Cu3TaSeS2Te (Cm)

Cu3TaSeS2Te was modelled from Cu3TaS3Te (R3m; itself a constructed crystal) by replacing 33.3% of the S by Se in an ordered pattern.

The geometry is from r2SCAN (our DFT code, 500 eV cutoff) under symmetry constraints. Single-point runs followed with the hybrid HSE06 (our DFT code). Values from PBEsol (our DFT code) follow a separate relaxation.

Computing times, on virtual CPUs of a shared AMD EPYC server
Method | k-points | One run
r2SCAN (our DFT code) | 5×5×5 | 98 s on 1 CPU
PBEsol (our DFT code) | 5×5×5 | 75 s on 1 CPU
r2SCAN+D3(BJ) (our DFT code) | 5×5×5 | 71 s on 1 CPU
TM (VASP) | 5×5×5 | not given
HSE06 (our DFT code) | 3×3×3 | 92 s on 1 CPU
RS-DDH (our DFT code) | 3×3×3 | 75 s on 1 CPU
One run is the wall time to compute the 8-atom cell from scratch, at fixed geometry with those k-points, plus any analysis of its bands, orbitals and charges, which differs between methods. One run of RS-DDH (our DFT code) leaves out the run for its permittivity.

Spin-orbit coupling is left out of the properties listed below, though the crystal holds Te. The formation energy's elemental references include the S8 molecule.

The crystal is monoclinic (Cm). Its primitive cell in JSON:
{"lattice_angstrom": [[3.1669, 2.3124, 4.086], [3.1883, -4.6527, 0.0], [3.1669, 2.3124, -4.086]], "species": ["Se", "S", "S", "Cu", "Cu", "Cu", "Te", "Ta"], "fractional": [[0.9168, 0.4098, 0.9168], [0.9379, 0.9319, 0.3954], [0.3954, 0.9319, 0.9379], [0.1683, 0.6779, 0.1683], [0.1695, 0.1559, 0.6711], [0.6711, 0.1559, 0.1695], [0.45, 0.4445, 0.45], [0.1701, 0.1714, 0.1701]]}

Property | r2SCAN | HSE06 | PBEsol
Band gap (eV) | 1.65 | 2.27 | 1.40
Formation energy (eV/atom) | −0.606 | n/a | −0.495
Volume per atom (Å³) | 22.58 | n/a | 21.69
Mean static permittivity | 7.0 | n/a | 7.9
Bulk modulus (GPa) | n/a | n/a | 43
Harmonic-mean hole mass (m_e) | 0.59 | n/a | 0.51

In r2SCAN the gap is indirect.

At 0 K, r2SCAN finds no imaginary vibration at the zone centre.